Relaxed surfaces of Y2BC2 (I4/mmm)

Miller indices refer to the conventional cell with roughly a = 3.6 Å, c = 11.1 Å. A slab's termination, or an adsorbate's site, needn't be the most stable one. Unless it was free, the lattice is the bulk crystal's, which may come from another functional.

A (211) slab (7 B, 14 C and 14 Y atoms), relaxed in PBEsol:
35
Lattice="6.0333 0 0 2.8475 7.343 0 0 0 25.9199" pbc="T T F"
Y 6.035 2.846 7.795
C 2.208 3.81 7.963
B 3.559 4.35 8.18
C 4.96 4.804 8.486
Y 7.154 5.765 8.774
Y 4.169 6.997 9.355
C 3.509 0.6 9.579
B 4.865 1.169 9.757
C 6.213 1.841 9.916
Y 2.375 2.756 10.179
Y 5.275 4.032 10.934
C 7.449 4.979 11.125
B 2.767 5.579 11.377
C 4.134 6.17 11.599
Y 6.317 7.091 11.899
Y 6.416 1.054 12.46
C 2.55 1.998 12.693
B 3.909 2.569 12.96
C 5.268 3.139 13.227
Y 7.436 4.083 13.46
Y 4.349 5.389 14.021
C 6.532 6.31 14.321
B 7.899 6.902 14.543
C 0.37 0.159 14.794
Y 2.544 1.105 14.986
Y 5.444 2.381 15.741
C 1.606 3.296 16.004
B 2.954 3.968 16.162
C 4.309 4.537 16.34
Y 6.497 5.483 16.565
Y 3.512 6.715 17.146
C 2.859 0.333 17.434
B 4.26 0.787 17.739
C 5.611 1.327 17.957
Y 1.784 2.291 18.125
